Relaxed crystal structures

LiZn2AlS4 (Pc), relaxed in r2SCAN:
{"group": "Pn", "cell": {"a": 7.58, "b": 6.632, "c": 6.241, "beta": 90.13}, "sites": [["Zn", "2a", 0.624, 0.8275, 0], ["Zn", "2a", 0.3739, 0.6592, 0.499], ["Li", "2a", 0.1258, 0.8345, -0.0007], ["Al", "2a", 0.8756, 0.6663, 0.4986], ["S", "2a", 0.1192, 0.8352, 0.3865], ["S", "2a", 0.8714, 0.6673, 0.8611], ["S", "2a", 0.6298, 0.8217, 0.375], ["S", "2a", 0.3783, 0.653, 0.8743]]}

MgZn2BeS4 (Pc), relaxed in r2SCAN:
{"group": "Pn", "cell": {"a": 7.506, "b": 6.536, "c": 6.162, "beta": 90.08}, "sites": [["Zn", "2a", 0.624, 0.8255, 0], ["Zn", "2a", 0.3742, 0.6571, 0.4981], ["Mg", "2a", 0.1266, 0.832, -0.0019], ["Be", "2a", 0.8754, 0.6676, 0.4979], ["S", "2a", 0.1099, 0.8293, 0.3946], ["S", "2a", 0.868, 0.6672, 0.8425], ["S", "2a", 0.6401, 0.8131, 0.3786], ["S", "2a", 0.382, 0.6358, 0.8771]]}

ZnBeS2 (Pca21), relaxed in r2SCAN:
{"group": "Pca2_1", "cell": {"a": 6.236, "b": 7.271, "c": 11.864}, "sites": [["Zn", "4a", 0.9143, 0.3754, 0], ["Zn", "4a", 0.2464, 0.8738, 0.2505], ["Be", "4a", 0.9075, 0.8751, 0], ["Be", "4a", 0.2473, 0.3753, 0.2499], ["S", "4a", 0.8984, 0.8584, 0.1795], ["S", "4a", 0.9251, 0.3923, 0.1955], ["S", "4a", 0.2408, 0.3588, 0.428], ["S", "4a", 0.2672, 0.8905, 0.4462]]}

ZnBeS2 (P41212), relaxed in r2SCAN:
{"group": "P4_12_12", "cell": {"a": 6.206, "c": 7.305}, "sites": [["Be", "4a", 0.1745, 0.1745, 0], ["Zn", "4a", 0.8271, 0.8271, 0], ["S", "8b", 0.3292, 0.2932, 0.7664]]}
